Relaxed structures: I4/mmm Gd2BiO2(101) on P-1 In4Sn3O12(001)

4 cells of Gd2BiO2(101) on 3 of In4Sn3O12(001), with [010] along [110]; the film is strained by +4.0% and +1.0% in the plane and −1.7% along its normal. The learned potential PET-MAD placed the film on the substrate, for up to three pairs of terminations. DFT then relaxed up to 6 Å on each side of the interface, with the rest of the substrate held and the rest of the film rigid, and the same atoms of each slab alone.

The interface (16 Bi, 32 Gd, 48 In, 176 O and 36 Sn atoms), relaxed in r2SCAN+rVV10:
308
Lattice="5.1666 6.1835 0 -13.3661 6.1835 0 0 0 51.2" pbc="T T F"
O -7.908 5.146 6.673
O -1.73 5.146 6.673
O -8.919 11.33 6.673
O -11.56 6.696 6.928
O -5.382 6.696 6.928
O 0.795 6.696 6.928
In -9.637 5.996 7.06
In -3.459 5.996 7.06
In 2.718 5.996 7.06
O -2.271 2.102 7.473
O -9.46 8.286 7.473
O -3.282 8.286 7.473
Sn -4.256 2.302 7.849
Sn 1.922 2.302 7.849
Sn -5.267 8.485 7.849
O -4.709 4.237 7.999
O 1.469 4.237 7.999
O -5.72 10.421 7.999
In -6.693 5.463 8.29
In -0.515 5.463 8.29
In -7.704 11.647 8.29
O 0.368 1.51 8.869
O -6.821 7.693 8.869
O -0.643 7.693 8.869
O -9.058 6.157 9.142
O -2.88 6.157 9.142
O 3.297 6.157 9.142
Sn -1.524 1.959 9.388
Sn -8.713 8.143 9.388
Sn -2.535 8.143 9.388
O -7.365 3.924 9.741
O -1.188 3.924 9.741
O -8.376 10.108 9.741
O -3.507 2.463 9.848
O -10.696 8.646 9.848
O -4.518 8.646 9.848
In -3.836 4.613 10.143
In 2.342 4.613 10.143
In -4.847 10.797 10.143
O -11.844 5.729 10.359
O -5.666 5.729 10.359
O 0.511 5.729 10.359
In -12.052 7.653 11.211
In -5.874 7.653 11.211
In 0.304 7.653 11.211
O -0.84 1.75 11.32
O -8.028 7.933 11.32
O -1.851 7.933 11.32
Sn -6.798 4.428 11.682
Sn -0.62 4.428 11.682
Sn -7.809 10.612 11.682
O -4.955 3.585 11.848
O 1.222 3.585 11.848
O -8.795 5.096 11.802
O -2.617 5.096 11.802
O 3.561 5.096 11.802
O -5.966 9.768 11.848
O -3.315 1.538 12.8
O -12.842 6.21 12.846
O -6.664 6.21 12.846
O -0.486 6.21 12.846
O -10.503 7.721 12.8
O -4.326 7.721 12.8
Sn -1.483 0.689 12.948
Sn -8.671 6.873 12.948
Sn -2.494 6.873 12.948
O -7.43 3.447 13.394
O -1.253 3.447 13.394
O -8.441 9.631 13.394
In -3.426 3.617 13.457
In 2.752 3.617 13.457
In -4.437 9.801 13.457
O -9.826 5.559 14.227
O -3.649 5.559 14.227
O 2.529 5.559 14.227
In -11.687 6.755 14.539
In -5.51 6.755 14.539
In 0.668 6.755 14.539
O -4.77 2.712 14.805
O 1.407 2.712 14.805
O -5.781 8.895 14.805
O -0.872 1.214 14.874
O -8.061 7.397 14.874
O -1.883 7.397 14.874
Sn -6.68 3.192 15.314
Sn -0.502 3.192 15.314
Sn -7.691 9.376 15.314
O -6.454 5.202 15.692
O -0.277 5.202 15.692
O -7.465 11.385 15.692
O -2.438 3.563 15.939
O -9.626 9.746 15.939
O -3.449 9.746 15.939
In -8.811 5.768 16.128
In -2.633 5.768 16.128
In 3.545 5.768 16.128
O -10.654 7.008 16.447
O -4.476 7.008 16.447
O 1.702 7.008 16.447
O -5.862 2.927 17.2
O 0.315 2.927 17.2
O -6.873 9.111 17.2
Sn -3.774 2.673 17.253
Sn -10.963 8.856 17.253
Sn -4.785 8.856 17.253
In -11.936 5.586 17.735
In -5.759 5.586 17.735
In 0.419 5.586 17.735
O -10.047 4.69 17.912
O -3.869 4.69 17.912
O 2.308 4.69 17.912
O -7.839 6.209 17.916
O -1.661 6.209 17.916
O 4.517 6.209 17.916
O -2.318 2.848 18.813
O -11.715 7.512 18.809
O -5.538 7.512 18.809
O 0.64 7.512 18.809
O -9.507 9.031 18.813
O -3.329 9.031 18.813
In -0.429 1.951 18.991
In -7.617 8.135 18.991
In -1.44 8.135 18.991
O -6.503 4.611 19.526
O -0.325 4.611 19.526
Sn -8.591 4.865 19.473
Sn -2.413 4.865 19.473
Sn 3.765 4.865 19.473
O -7.514 10.794 19.526
O -8.9 6.713 20.279
O -2.722 6.713 20.279
O 3.455 6.713 20.279
In -3.554 1.77 20.598
In -10.743 7.953 20.598
In -4.565 7.953 20.598
O -3.75 3.975 20.787
O 2.428 3.975 20.787
O -4.761 10.158 20.787
O 0.267 2.336 21.034
O -6.922 8.519 21.034
O -0.744 8.519 21.034
Sn -5.685 4.346 21.412
Sn 0.493 4.346 21.412
Sn -6.696 10.529 21.412
O -7.595 4.826 21.921
O -1.417 4.826 21.921
O -11.493 6.324 21.852
O -5.316 6.324 21.852
O 0.862 6.324 21.852
O -8.606 11.009 21.921
In -0.678 0.782 22.187
In -7.866 6.966 22.187
In -1.689 6.966 22.187
O -2.539 1.979 22.499
O -9.727 8.162 22.499
O -3.55 8.162 22.499
In -2.762 3.92 23.269
O -4.935 4.09 23.332
O 1.243 4.09 23.332
In -9.95 10.104 23.269
In -3.773 10.104 23.269
O -5.946 10.274 23.332
Sn -10.882 6.848 23.778
Sn -4.705 6.848 23.778
Sn 1.473 6.848 23.778
O 0.477 1.328 23.88
O -9.05 6 23.926
O -2.873 6 23.926
O 3.305 6 23.926
O -6.712 7.511 23.88
O -0.534 7.511 23.88
O -8.354 10.163 24.806
O -3.583 2.417 24.941
O -7.406 3.939 24.948
O -1.259 3.958 24.88
O -10.776 8.64 24.875
Sn -5.564 3.095 25.036
Sn 0.561 3.098 25.045
O -4.539 8.613 24.952
Sn -6.525 9.306 25.012
O -5.357 5.835 25.454
O 0.784 5.799 25.522
O -11.494 5.941 25.484
In -1.396 6.031 25.488
In -7.497 6.088 25.527
In 4.85 6.068 25.516
O -0.625 1.8 26.297
O -7.633 8.072 26.323
O -1.466 7.937 26.406
In -9.491 9.142 26.41
In -2.523 2.987 26.686
In -3.334 9.146 26.681
O 3.534 4.999 26.771
O -8.816 5.176 26.926
O -2.724 5.189 26.865
O -5.933 9.931 26.899
O 1.25 3.504 27.027
O -4.929 3.616 26.976
Sn 1.675 5.481 27.354
Sn -4.622 5.612 27.373
Sn -10.752 5.729 27.377
O -4.38 7.645 27.736
O -10.065 7.661 27.743
O 1.793 7.473 27.79
O -12.689 6.077 27.883
O -6.586 6.184 27.935
In -6.49 8.355 28.209
In 0.163 2.038 28.337
In -0.487 8.241 28.324
O -1.397 3.409 28.381
O -2.385 9.575 28.663
O 0.326 5.724 28.873
Sn -8.069 5.285 28.977
O -10.127 5.165 29.235
O -8.158 9.551 29.162
O 2.872 4.87 29.333
O -4.331 5.32 29.354
In -10.257 8.994 29.426
O -1.891 7.025 29.454
Sn -8.485 11.578 29.498
Sn -1.373 4.888 29.682
O -1.08 1.005 29.802
In -3.931 7.406 29.875
O -11.838 7.833 29.927
In 2.024 6.899 30.065
O -4.602 2.259 30.169
O -5.704 8.409 30.16
O -8.197 6.601 30.465
Gd -10.46 6.456 31.125
O -7.397 11.407 31.21
Gd -4.477 4.227 31.267
Gd -7.474 8.999 31.409
O -9.703 8.656 31.452
Gd -1.144 7.36 31.594
O -3.413 6.432 31.715
O -6.388 3.299 31.866
Bi 1.935 6.395 32.996
O -11.141 7.054 33.268
Bi -0.418 3.425 33.416
Gd -13.172 6.105 33.372
Gd -10.51 9.264 33.422
Bi -4.62 9.691 33.39
O -8.429 10.124 33.372
Bi -7.226 6.503 33.475
O -4.412 4.299 33.562
O -1.796 7.407 33.718
Gd -3.88 6.53 33.852
Gd -6.554 3.466 34.021
Gd -3.258 3.27 35.148
Gd -10.128 6.311 35.132
Gd -0.646 6.308 35.213
Gd -7.463 9.38 35.182
O -9.62 8.54 35.378
O -7.077 11.667 35.359
O -2.774 5.465 35.488
O -0.134 8.536 35.512
Bi 0.056 2.957 36.413
Bi -4.085 9.199 36.416
Bi -6.633 6.117 36.453
Bi 2.701 5.983 36.793
O -3.809 3.646 37.305
O -10.492 6.738 37.305
O -1.225 6.738 37.305
O -7.909 9.829 37.305
Gd -3.303 5.807 37.627
Gd -9.986 8.899 37.627
Gd -0.719 8.899 37.627
Gd -7.402 11.991 37.627
Gd -2.543 2.636 38.806
Gd -9.226 5.728 38.806
Gd 0.04 5.728 38.806
Gd -6.643 8.819 38.806
O -2.037 4.798 39.129
O -8.72 7.89 39.129
O 0.546 7.89 39.129
O -6.137 10.982 39.129
Bi 0.826 2.319 40.054
Bi -5.857 5.411 40.054
Bi 3.409 5.411 40.054
Bi -3.274 8.503 40.054
O -2.988 2.975 40.974
O -9.671 6.067 40.974
O -0.404 6.067 40.974
O -7.088 9.159 40.974
Gd -2.531 5.226 41.182
Gd -9.214 8.318 41.182
Gd 0.052 8.318 41.182
Gd -6.631 11.41 41.182
Gd -1.866 2.035 42.633
Gd -8.549 5.127 42.633
Gd 0.717 5.127 42.633
Gd -5.966 8.218 42.633
O -1.334 4.217 42.78
O -8.017 7.309 42.78
O 1.25 7.309 42.78
O -5.433 10.401 42.78
Bi 1.446 1.805 43.376
Bi -5.237 4.897 43.376
Bi 4.03 4.897 43.376
Bi -2.653 7.989 43.376
O -2.645 2.686 44.704
Gd -2.026 4.798 44.652
O -9.328 5.778 44.704
O -0.062 5.778 44.704
Gd -8.709 7.89 44.652
Gd 0.557 7.89 44.652
O -6.745 8.87 44.704
Gd -6.126 10.982 44.652

The strained slab of I4/mmm Gd2BiO2(101) alone (16 Bi, 32 Gd and 32 O atoms), relaxed in r2SCAN+rVV10:
80
Lattice="5.1666 6.1835 0 -13.3661 6.1835 0 0 0 26.88" pbc="T T F"
Gd -3.827 3.641 6.888
O -3.258 5.786 6.869
Gd -10.509 6.734 6.888
Gd -1.243 6.733 6.888
O -9.944 8.88 6.869
O -0.675 8.877 6.869
Gd -7.928 9.823 6.888
O -7.356 11.967 6.869
Bi -0.661 3.551 8.177
Bi -7.344 6.644 8.163
Bi 1.924 6.644 8.175
Bi -4.76 9.735 8.188
O -4.514 4.21 8.809
O -11.197 7.302 8.809
O -1.93 7.301 8.809
O -8.614 10.393 8.809
Gd 0.088 0.232 8.933
Gd -6.596 3.324 8.934
Gd 2.67 3.325 8.935
Gd -4.013 6.416 8.934
Gd -3.315 3.204 10.424
Gd -9.997 6.296 10.424
Gd -0.731 6.296 10.424
Gd -7.415 9.387 10.424
O -2.876 5.466 10.647
O -9.559 8.558 10.647
O -0.293 8.558 10.647
O -6.976 11.65 10.647
Bi 0.065 2.956 11.81
Bi -6.617 6.046 11.817
Bi 2.648 6.048 11.811
Bi -4.036 9.14 11.804
O -3.836 3.653 12.513
O -10.519 6.745 12.513
O -1.252 6.745 12.513
O -7.935 9.836 12.513
Gd -3.329 5.814 12.835
Gd -10.012 8.906 12.835
Gd -0.746 8.906 12.835
Gd -7.429 11.998 12.835
Gd -2.57 2.643 14.014
Gd -9.253 5.735 14.014
Gd 0.014 5.735 14.014
Gd -6.67 8.826 14.014
O -2.064 4.805 14.337
O -8.747 7.897 14.337
O 0.519 7.897 14.337
O -6.164 10.989 14.337
Bi 0.799 2.326 15.262
Bi -5.884 5.418 15.262
Bi 3.382 5.418 15.262
Bi -3.301 8.51 15.262
O -3.014 2.982 16.181
O -9.698 6.074 16.181
O -0.431 6.074 16.181
O -7.114 9.166 16.181
Gd -2.558 5.233 16.39
Gd -9.241 8.325 16.39
Gd 0.026 8.325 16.39
Gd -6.657 11.417 16.39
Gd -1.893 2.042 17.841
Gd -8.576 5.134 17.841
Gd 0.69 5.134 17.841
Gd -5.993 8.225 17.841
O -1.36 4.224 17.988
O -8.043 7.316 17.988
O 1.223 7.316 17.988
O -5.46 10.408 17.988
Bi 1.42 1.812 18.583
Bi -5.263 4.904 18.583
Bi 4.003 4.904 18.583
Bi -2.68 7.996 18.583
O -2.672 2.693 19.912
Gd -2.053 4.806 19.86
O -9.355 5.785 19.912
O -0.089 5.785 19.912
Gd -8.736 7.897 19.86
Gd 0.53 7.897 19.86
O -6.772 8.877 19.912
Gd -6.153 10.989 19.86
